Relaxed structures from a DFT study of the gas-phase protolysis HfCl4 + N2H4 → Hf(NH2NH)Cl3 + HCl

They can include metastable forms and fragments. Learned potentials proposed many of the starting structures.

A free molecule (3 Cl, 3 H, 1 Hf and 2 N atoms, singlet), relaxed in ωB97X-D3(BJ):
9
pbc="F F F"
Hf 0.249 0.335 1.009
Cl -0.116 2.646 0.728
Cl 2.515 -0.309 1.063
Cl -0.739 -0.318 3.035
N -0.797 -0.741 -0.312
H -1.473 -1.384 -0.695
N 0.063 -0.085 -1.235
H 0.705 -0.699 -1.725
H -0.406 0.555 -1.869

The reactants' complex (4 Cl, 4 H, 1 Hf and 2 N atoms, singlet), relaxed in ωB97X-D3(BJ):
11
pbc="F F F"
Hf -0.236 0.556 1.078
Cl 1.403 1.496 2.462
Cl -2.379 0.8 1.991
Cl 0.112 -1.756 1.705
Cl -0.371 2.362 -0.528
N -0.519 -0.577 -0.953
H -0.701 -1.573 -0.979
H -0.874 -0.101 -1.774
N 0.898 -0.315 -0.776
H 1.419 -1.182 -0.714
H 1.248 0.289 -1.511
